Relaxed structures: P-31m Ta2N(0001) on Im-3m W(111)

3 cells of Ta2N(0001) on 4 of W(111), with [10-10] along [10-1]; the film is strained by −2.3% and −2.3% in the plane and +2.7% along its normal. The learned potential PET-MAD placed the film on the substrate, for up to three pairs of terminations. DFT then relaxed up to 6 Å on each side of the interface, with the rest of the substrate held and the rest of the film rigid, and the same atoms of each slab alone.

The interface (27 N, 54 Ta and 52 W atoms), relaxed in r2SCAN+rVV10:
133
Lattice="8.9346 0 0 -4.4673 7.7376 0 0 0 40.32" pbc="T T F"
W -2.229 3.865 7.093
W 2.238 3.865 7.093
W -4.463 7.734 7.093
W 0.005 7.734 7.093
W 2.24 1.286 7.823
W 6.708 1.286 7.823
W 0.007 5.154 7.823
W 4.474 5.154 7.823
W 0.004 2.573 8.61
W 4.471 2.573 8.61
W -2.229 6.442 8.61
W 2.238 6.442 8.61
W -2.23 3.867 9.58
W 2.238 3.867 9.58
W -4.463 7.735 9.58
W 0.004 7.735 9.58
W 2.237 1.288 10.496
W 6.704 1.288 10.496
W 0.003 5.157 10.496
W 4.47 5.157 10.496
W 0.002 2.579 11.406
W 4.469 2.579 11.406
W -2.232 6.447 11.406
W 2.235 6.447 11.406
W 0 0 12.329
W 4.467 0 12.329
W -2.234 3.869 12.329
W 2.234 3.869 12.329
W 2.239 1.287 13.25
W 6.705 1.287 13.255
W 0.003 5.156 13.253
W 4.47 5.16 13.271
W 4.472 2.59 14.146
W -2.242 6.446 14.143
W 2.243 6.441 14.141
W 0.004 2.577 14.169
W 0.007 0.016 15.046
W -2.218 3.859 15.043
W 2.219 3.859 15.044
W 0.001 7.736 15.001
W 2.225 1.306 15.976
W 6.733 1.291 15.985
W 0 5.132 15.982
W 4.476 5.152 16.042
W 4.465 2.558 16.864
W -2.202 6.451 16.866
W 2.22 6.467 16.855
W 0.001 2.578 17.196
W 4.471 0.004 17.595
W 2.251 3.918 17.653
W 6.661 3.857 17.654
W -4.426 7.695 17.651
Ta 6.412 1.007 18.995
Ta 2.62 1.173 18.994
Ta -0.082 5.558 18.998
Ta 4.506 3.492 19.608
Ta -3.044 5.991 19.612
Ta 3.032 5.963 19.591
Ta 0.049 0.902 19.997
Ta -1.45 3.37 19.995
Ta 1.431 3.452 20
N 3.08 2.488 20.885
N -1.456 5.273 20.884
N 2.859 7.683 20.877
Ta 1.556 1.705 22.235
Ta 4.496 1.684 22.166
Ta 7.41 1.651 22.239
Ta -0.025 4.343 22.244
Ta 3.019 4.26 22.243
Ta 5.961 4.331 22.235
Ta 4.434 6.842 22.229
Ta -1.48 6.9 22.164
Ta 1.462 6.852 22.16
N 0.003 2.563 23.467
N 5.948 2.576 23.475
N 4.472 5.148 23.504
N 1.508 5.155 23.476
N -2.979 7.709 23.473
N 0.005 7.724 23.48
Ta 2.984 0.85 24.747
Ta 1.485 3.432 24.747
Ta 0.007 0.848 24.752
Ta 5.952 0.846 24.752
Ta -1.488 3.422 24.751
Ta 4.472 3.42 24.75
Ta -2.978 6.013 24.754
Ta -0.001 6.011 24.751
Ta 2.971 6.009 24.751
N 2.983 2.564 25.983
N -1.484 5.144 25.983
N 2.984 7.723 25.983
Ta 1.496 1.704 27.225
Ta 4.472 1.705 27.225
Ta 7.449 1.703 27.225
Ta 0.005 4.284 27.225
Ta 2.982 4.282 27.225
Ta 5.963 4.283 27.225
Ta -1.485 6.862 27.225
Ta 1.496 6.862 27.225
Ta 4.472 6.864 27.225
N 0.003 2.565 28.509
N 5.96 2.564 28.511
N 1.493 5.144 28.511
N 4.47 5.144 28.509
N -2.974 7.723 28.511
N 0.003 7.723 28.509
Ta 0.006 0.844 29.787
Ta 2.984 0.844 29.788
Ta 5.96 0.843 29.784
Ta -1.483 3.423 29.788
Ta 1.493 3.423 29.784
Ta 4.474 3.423 29.787
Ta -2.975 6.002 29.784
Ta 0.006 6.002 29.787
Ta 2.984 6.003 29.788
N 2.983 2.569 30.99
N -1.484 5.148 30.99
N 2.983 7.727 30.99
Ta 1.467 1.693 32.272
Ta 4.492 1.695 32.279
Ta 7.448 1.734 32.273
Ta 0.025 4.274 32.279
Ta 2.981 4.313 32.273
Ta 5.935 4.272 32.272
Ta -1.487 6.892 32.273
Ta 1.468 6.851 32.272
Ta 4.492 6.853 32.279
N 0.006 2.564 33.271
N 5.961 2.567 33.273
N 1.494 5.146 33.273
N 4.474 5.144 33.271
N -2.974 7.725 33.273
N 0.006 7.723 33.271

The strained slab of P-31m Ta2N(0001) alone (27 N and 54 Ta atoms), relaxed in r2SCAN+rVV10:
81
Lattice="8.9346 0 0 -4.4673 7.7376 0 0 0 26.88" pbc="T T F"
Ta 2.963 0.791 6.731
Ta 0.052 0.907 6.731
Ta 5.867 0.911 6.72
Ta -1.504 3.371 6.731
Ta 1.4 3.49 6.72
Ta 4.519 3.486 6.731
Ta 2.963 5.95 6.731
Ta -3.067 6.07 6.72
Ta 0.052 6.065 6.731
N 7.436 0.006 7.882
N 2.968 2.585 7.882
N -1.499 5.165 7.882
Ta 4.454 1.728 9.146
Ta -0.014 4.307 9.146
Ta 4.454 6.886 9.146
Ta 1.501 1.731 9.151
Ta 7.442 1.704 9.151
Ta 2.974 4.284 9.151
Ta 5.968 4.31 9.151
Ta -1.493 6.863 9.151
Ta 1.501 6.889 9.151
N 1.484 0.004 10.409
N 4.461 0.003 10.409
N -0.006 2.583 10.409
N 5.951 2.583 10.409
N 1.484 5.162 10.409
N 4.461 5.162 10.409
Ta -0.004 0.865 11.685
Ta 2.973 0.861 11.685
Ta 5.943 0.868 11.678
Ta -1.495 3.44 11.685
Ta 1.475 3.447 11.678
Ta 4.464 3.444 11.685
Ta -2.992 6.026 11.678
Ta -0.004 6.023 11.685
Ta 2.973 6.019 11.685
N 7.44 0.004 12.913
N 2.973 2.583 12.913
N -1.494 5.162 12.913
Ta 1.485 1.722 14.155
Ta 4.462 1.723 14.155
Ta 7.439 1.722 14.155
Ta -0.006 4.303 14.155
Ta 2.972 4.301 14.155
Ta 5.953 4.301 14.155
Ta -1.495 6.88 14.155
Ta 1.485 6.881 14.155
Ta 4.462 6.882 14.155
N 1.483 0.004 15.441
N 4.46 0.004 15.44
N -0.008 2.583 15.44
N 5.95 2.583 15.441
N 1.483 5.162 15.441
N 4.46 5.162 15.44
Ta -0.004 0.862 16.717
Ta 2.973 0.862 16.718
Ta 5.95 0.862 16.714
Ta -1.494 3.442 16.718
Ta 1.482 3.441 16.714
Ta 4.463 3.441 16.717
Ta -2.985 6.02 16.714
Ta -0.004 6.021 16.717
Ta 2.973 6.021 16.718
N 7.44 0.008 17.92
N 2.973 2.587 17.92
N -1.495 5.166 17.92
Ta 1.457 1.711 19.202
Ta 4.482 1.713 19.209
Ta 7.438 1.752 19.203
Ta 0.014 4.292 19.209
Ta 2.97 4.331 19.203
Ta 5.925 4.29 19.202
Ta -1.497 6.91 19.203
Ta 1.457 6.87 19.202
Ta 4.482 6.871 19.209
N 1.483 0.006 20.203
N 4.463 0.004 20.201
N -0.004 2.583 20.201
N 5.95 2.585 20.203
N 1.483 5.164 20.203
N 4.463 5.162 20.201

The interface (27 N, 54 Ta and 52 W atoms), relaxed in r2SCAN+rVV10:
133
Lattice="8.9346 0 0 -4.4673 7.7376 0 0 0 40.32" pbc="T T F"
W -2.229 3.865 6.973
W 2.238 3.865 6.973
W -4.463 7.734 6.973
W 0.005 7.734 6.973
W 2.24 1.286 7.704
W 6.708 1.286 7.704
W 0.007 5.154 7.704
W 4.474 5.154 7.704
W 0.004 2.573 8.491
W 4.471 2.573 8.491
W -2.229 6.442 8.491
W 2.238 6.442 8.491
W -2.23 3.867 9.461
W 2.238 3.867 9.461
W -4.463 7.735 9.461
W 0.004 7.735 9.461
W 2.237 1.288 10.377
W 6.704 1.288 10.377
W 0.003 5.157 10.377
W 4.47 5.157 10.377
W 0.002 2.579 11.287
W 4.469 2.579 11.287
W -2.232 6.447 11.287
W 2.235 6.447 11.287
W 0 0 12.21
W 4.467 0 12.21
W -2.234 3.869 12.21
W 2.234 3.869 12.21
W 2.237 1.286 13.133
W 6.703 1.291 13.134
W 0.002 5.16 13.139
W 4.463 5.157 13.132
W -0.001 2.582 14.02
W 4.466 2.579 14.016
W -2.23 6.446 14.022
W 2.232 6.444 14.024
W -2.232 3.896 14.937
W 2.202 3.862 14.942
W 0.02 7.718 14.942
W 4.463 7.735 14.93
W 2.235 1.267 15.813
W 6.712 1.299 15.821
W 4.455 5.161 15.819
W -0.001 5.152 15.864
W -0.091 2.579 16.836
W 4.46 2.577 16.773
W 2.277 6.378 16.846
W -2.199 6.527 16.845
W 0.001 0.005 17.542
W 4.706 0.123 17.571
W 2.212 3.591 17.576
W 6.467 4.024 17.571
N -1.269 2.794 18.62
N 2.674 5.242 18.622
N -1.409 7.426 18.622
Ta 2.998 1.652 19.45
Ta 4.395 4.324 19.442
Ta 6.005 1.777 19.458
Ta 0.099 1.765 19.753
Ta -2.982 6.774 19.766
Ta 2.887 6.94 19.755
Ta -1.42 4.277 20.058
Ta 1.476 4.364 20.065
Ta -0.043 6.838 20.062
N 4.463 2.583 20.803
N -0.001 0.002 21.01
N -0.002 5.163 21.326
Ta 1.501 0.861 22.241
Ta 4.462 0.897 22.166
Ta 7.429 0.879 22.23
Ta 3.002 3.423 22.154
Ta 5.922 3.425 22.161
Ta 4.451 6.005 22.237
Ta -0.003 3.41 22.405
Ta -1.519 6.039 22.404
Ta 1.513 6.032 22.41
N 7.391 2.567 23.549
N 2.988 0.052 23.551
N 5.946 0.057 23.555
N 1.538 2.564 23.554
N 3.013 5.124 23.552
N 5.912 5.125 23.552
Ta -0.003 1.717 24.83
Ta 2.979 1.723 24.832
Ta 5.951 1.724 24.832
Ta -1.488 4.302 24.832
Ta 1.484 4.303 24.832
Ta 4.465 4.296 24.83
Ta -2.984 6.882 24.832
Ta -0.003 6.875 24.83
Ta 2.979 6.881 24.832
N 8.932 0.002 26.077
N 4.465 2.581 26.077
N -0.002 5.16 26.077
Ta 1.485 0.862 27.32
Ta 4.465 0.863 27.319
Ta 7.443 0.86 27.319
Ta -0.002 3.442 27.319
Ta 2.976 3.439 27.319
Ta 5.953 3.442 27.32
Ta -1.491 6.019 27.319
Ta 1.485 6.021 27.32
Ta 4.465 6.021 27.319
N 2.974 0.004 28.602
N 5.955 0.004 28.599
N 1.488 2.583 28.599
N 7.442 2.583 28.602
N -2.979 5.162 28.599
N 2.974 5.162 28.602
Ta -0.002 1.721 29.878
Ta 2.978 1.722 29.881
Ta 5.95 1.72 29.884
Ta -1.489 4.301 29.881
Ta 1.483 4.299 29.884
Ta 4.466 4.3 29.878
Ta -2.984 6.878 29.884
Ta -0.002 6.879 29.878
Ta 2.978 6.88 29.881
N -0.002 0.005 31.087
N 4.465 2.584 31.087
N -0.002 5.164 31.087
Ta 4.474 0.848 32.367
Ta 1.498 0.884 32.357
Ta 7.421 0.873 32.355
Ta 0.006 3.427 32.367
Ta 2.954 3.452 32.355
Ta 5.965 3.463 32.357
Ta -1.513 6.031 32.355
Ta 1.498 6.042 32.357
Ta 4.474 6.007 32.367
N 5.959 0.006 33.351
N 1.492 2.585 33.351
N -2.976 5.164 33.351

The strained slab of P-31m Ta2N(0001) alone (27 N and 54 Ta atoms), relaxed in r2SCAN+rVV10:
81
Lattice="8.9346 0 0 -4.4673 7.7376 0 0 0 28" pbc="T T F"
N 7.419 2.57 6.738
N 2.952 5.149 6.738
N -1.515 7.728 6.738
Ta 2.943 1.689 7.764
Ta 5.974 1.711 7.768
Ta -0.009 1.777 7.774
Ta -1.524 4.268 7.764
Ta 1.506 4.291 7.768
Ta 4.458 4.357 7.774
Ta 2.943 6.847 7.764
Ta -2.961 6.87 7.768
Ta -0.009 6.936 7.774
N 8.918 0.008 9.008
N 4.451 2.587 9.008
N -0.017 5.166 9.008
Ta 1.474 0.861 10.208
Ta 4.443 0.866 10.209
Ta 7.426 0.868 10.2
Ta -0.024 3.445 10.209
Ta 2.958 3.447 10.2
Ta 5.941 3.44 10.208
Ta -1.509 6.026 10.2
Ta 1.474 6.019 10.208
Ta 4.443 6.024 10.209
N 2.961 0.003 11.478
N 5.939 0.005 11.483
N 1.472 2.584 11.484
N 7.428 2.582 11.478
N 2.961 5.161 11.478
N 5.939 5.163 11.483
Ta -0.016 1.718 12.753
Ta 2.966 1.724 12.755
Ta 5.938 1.725 12.754
Ta -1.501 4.303 12.755
Ta 1.47 4.304 12.754
Ta 4.451 4.297 12.753
Ta -2.997 6.883 12.754
Ta -0.016 6.876 12.753
Ta 2.966 6.882 12.755
N 8.919 0.003 14
N 4.452 2.582 14
N -0.015 5.161 14
Ta 1.472 0.863 15.242
Ta 4.452 0.863 15.242
Ta 7.43 0.861 15.242
Ta -0.015 3.442 15.242
Ta 2.963 3.44 15.242
Ta 5.939 3.442 15.242
Ta -1.504 6.019 15.242
Ta 1.472 6.021 15.242
Ta 4.452 6.022 15.242
N 2.961 0.004 16.524
N 5.942 0.004 16.521
N 1.474 2.584 16.521
N 7.428 2.584 16.524
N 2.961 5.163 16.524
N 5.942 5.163 16.521
Ta -0.015 1.722 17.801
Ta 2.965 1.723 17.804
Ta 5.937 1.721 17.807
Ta -1.502 4.302 17.804
Ta 1.47 4.3 17.807
Ta 4.452 4.301 17.801
Ta -2.998 6.879 17.807
Ta -0.015 6.88 17.801
Ta 2.965 6.881 17.804
N 8.919 0.006 19.01
N 4.452 2.585 19.01
N -0.015 5.164 19.01
Ta 4.46 0.849 20.289
Ta 1.484 0.885 20.28
Ta 7.408 0.874 20.277
Ta -0.007 3.428 20.289
Ta 2.941 3.453 20.277
Ta 5.952 3.464 20.28
Ta -1.527 6.032 20.277
Ta 1.484 6.043 20.28
Ta 4.46 6.007 20.289
N 5.946 0.006 21.274
N 1.478 2.586 21.274
N 5.946 5.165 21.274

The interface (27 N, 54 Ta and 52 W atoms), relaxed in r2SCAN+rVV10:
133
Lattice="8.9346 0 0 -4.4673 7.7376 0 0 0 40.32" pbc="T T F"
W -2.229 3.865 7.403
W 2.238 3.865 7.403
W -4.463 7.734 7.403
W 0.005 7.734 7.403
W 2.24 1.286 8.133
W 6.708 1.286 8.133
W 0.007 5.154 8.133
W 4.474 5.154 8.133
W 0.004 2.573 8.921
W 4.471 2.573 8.921
W -2.229 6.442 8.921
W 2.238 6.442 8.921
W -2.23 3.867 9.89
W 2.238 3.867 9.89
W -4.463 7.735 9.89
W 0.004 7.735 9.89
W 2.237 1.288 10.806
W 6.704 1.288 10.806
W 0.003 5.157 10.806
W 4.47 5.157 10.806
W 0.002 2.579 11.716
W 4.469 2.579 11.716
W -2.232 6.447 11.716
W 2.235 6.447 11.716
W 0 0 12.639
W 4.467 0 12.639
W -2.234 3.869 12.639
W 2.234 3.869 12.639
W 2.237 1.288 13.58
W 6.702 1.292 13.569
W -0.001 5.157 13.569
W 4.473 5.155 13.571
W 2.236 6.447 14.434
W 0.01 2.574 14.47
W 4.459 2.57 14.466
W -2.23 6.46 14.466
W 0.029 0.013 15.378
W 4.441 0.015 15.383
W 2.237 3.837 15.378
W -2.235 3.87 15.365
W 6.713 1.32 16.212
W -0.02 5.134 16.212
W 4.502 5.139 16.207
W 2.238 1.288 16.36
W 2.231 6.45 17.173
W -0.006 2.583 17.305
W 4.475 2.583 17.313
W -2.233 6.439 17.314
W -2.228 3.865 17.945
W 2.238 4.046 17.993
W 0.153 7.65 17.998
W 4.316 7.646 17.993
N -0.591 1.395 19.209
N 5.079 1.4 19.203
N 0.732 3.684 19.209
N 3.747 3.684 19.209
N -3.55 6.52 19.209
N -0.906 6.51 19.204
Ta 6.71 0.398 20.13
Ta 0.778 5.597 20.13
Ta 3.707 5.598 20.128
Ta -0.729 3.001 20.413
Ta 5.21 3.003 20.415
Ta -2.229 5.593 20.415
Ta 0.774 0.44 20.536
Ta 3.714 0.436 20.544
Ta 2.241 2.979 20.537
N 2.24 6.445 21.473
N -2.229 3.867 21.673
N 2.242 1.285 21.809
Ta 2.238 4.738 22.763
Ta 0.757 7.3 22.763
Ta 3.717 7.298 22.764
Ta 6.704 2.12 22.857
Ta -0.718 4.74 22.858
Ta 5.194 4.739 22.86
Ta 3.735 2.15 22.959
Ta 0.735 2.154 22.95
Ta -2.228 7.298 22.959
N 5.243 1.256 24.147
N 8.172 1.256 24.144
N 0.765 3.902 24.144
N 3.714 3.901 24.144
N -0.7 6.438 24.147
N 5.179 6.439 24.143
Ta 0.756 0.427 25.422
Ta 3.728 0.428 25.422
Ta 6.709 0.421 25.42
Ta -0.74 3.007 25.422
Ta 2.241 3 25.42
Ta 5.224 3.006 25.422
Ta -2.226 5.579 25.42
Ta 0.756 5.585 25.422
Ta 3.728 5.586 25.422
N 2.242 1.285 26.667
N -2.225 3.864 26.667
N 2.242 6.444 26.667
Ta 0.753 2.143 27.909
Ta 3.729 2.146 27.909
Ta 6.71 2.146 27.909
Ta -0.738 4.725 27.909
Ta 2.242 4.725 27.909
Ta 5.22 4.723 27.909
Ta -2.225 7.304 27.909
Ta 0.753 7.302 27.909
Ta 3.729 7.304 27.909
N -0.736 1.287 29.19
N 5.221 1.287 29.189
N 0.753 3.866 29.189
N 3.732 3.866 29.19
N -3.714 6.446 29.189
N -0.736 6.445 29.19
Ta 0.765 0.433 30.46
Ta 3.721 0.432 30.461
Ta 6.709 0.41 30.457
Ta -0.746 3.012 30.461
Ta 2.241 2.989 30.457
Ta 5.232 3.012 30.46
Ta -2.226 5.568 30.457
Ta 0.765 5.591 30.46
Ta 3.721 5.591 30.461
N 2.243 1.286 31.688
N -2.224 3.865 31.688
N 2.243 6.444 31.688
Ta 6.707 2.121 32.901
Ta 0.73 2.163 32.898
Ta 3.751 2.164 32.901
Ta -0.716 4.743 32.901
Ta 2.239 4.7 32.901
Ta 5.197 4.742 32.898
Ta -2.228 7.279 32.901
Ta 0.73 7.321 32.898
Ta 3.751 7.322 32.901

The strained slab of P-31m Ta2N(0001) alone (27 N and 54 Ta atoms), relaxed in r2SCAN+rVV10:
81
Lattice="8.9346 0 0 -4.4673 7.7376 0 0 0 26.88" pbc="T T F"
N 5.206 1.289 6.72
N 8.188 1.291 6.721
N 0.739 3.868 6.72
N 3.72 3.87 6.721
N -0.747 6.449 6.721
N 5.206 6.448 6.72
Ta 0.717 0.416 7.682
Ta 3.741 0.417 7.679
Ta 6.697 0.462 7.683
Ta -0.726 2.996 7.679
Ta 2.229 3.041 7.683
Ta 5.184 2.996 7.682
Ta -2.238 5.621 7.683
Ta 0.717 5.575 7.682
Ta 3.741 5.575 7.679
N 2.226 1.293 8.966
N 6.693 3.872 8.966
N 2.226 6.452 8.966
Ta 6.689 2.142 10.157
Ta 0.72 2.162 10.153
Ta 3.722 2.16 10.158
Ta -0.746 4.739 10.158
Ta 2.222 4.721 10.157
Ta 5.187 4.741 10.153
Ta -2.245 7.3 10.157
Ta 0.72 7.32 10.153
Ta 3.722 7.319 10.158
N 5.206 1.292 11.444
N 8.184 1.291 11.445
N 0.739 3.871 11.444
N 3.717 3.87 11.445
N -0.75 6.449 11.445
N 5.206 6.45 11.444
Ta 0.745 0.431 12.723
Ta 3.717 0.432 12.723
Ta 6.698 0.425 12.721
Ta -0.751 3.012 12.723
Ta 2.23 3.005 12.721
Ta 5.213 3.01 12.723
Ta -2.237 5.584 12.721
Ta 0.745 5.59 12.723
Ta 3.717 5.591 12.723
N 2.231 1.29 13.968
N 6.698 3.869 13.968
N 2.231 6.448 13.968
Ta 0.742 2.148 15.21
Ta 3.718 2.15 15.21
Ta 6.698 2.15 15.21
Ta -0.749 4.729 15.21
Ta 2.231 4.73 15.21
Ta 5.209 4.727 15.21
Ta -2.236 7.309 15.21
Ta 0.742 7.306 15.21
Ta 3.718 7.308 15.21
N 5.21 1.292 16.49
N 8.188 1.291 16.491
N 0.742 3.871 16.49
N 3.72 3.87 16.491
N -0.747 6.45 16.491
N 5.21 6.45 16.49
Ta 0.754 0.437 17.761
Ta 3.71 0.437 17.762
Ta 6.698 0.414 17.758
Ta -0.757 3.016 17.762
Ta 2.23 2.994 17.758
Ta 5.221 3.017 17.761
Ta -2.237 5.573 17.758
Ta 0.754 5.596 17.761
Ta 3.71 5.595 17.762
N 2.232 1.291 18.989
N 6.699 3.87 18.989
N 2.232 6.449 18.989
Ta 6.696 2.125 20.202
Ta 0.719 2.168 20.199
Ta 3.74 2.168 20.201
Ta -0.728 4.748 20.201
Ta 2.228 4.704 20.202
Ta 5.186 4.747 20.199
Ta -2.239 7.284 20.202
Ta 0.719 7.326 20.199
Ta 3.74 7.327 20.201
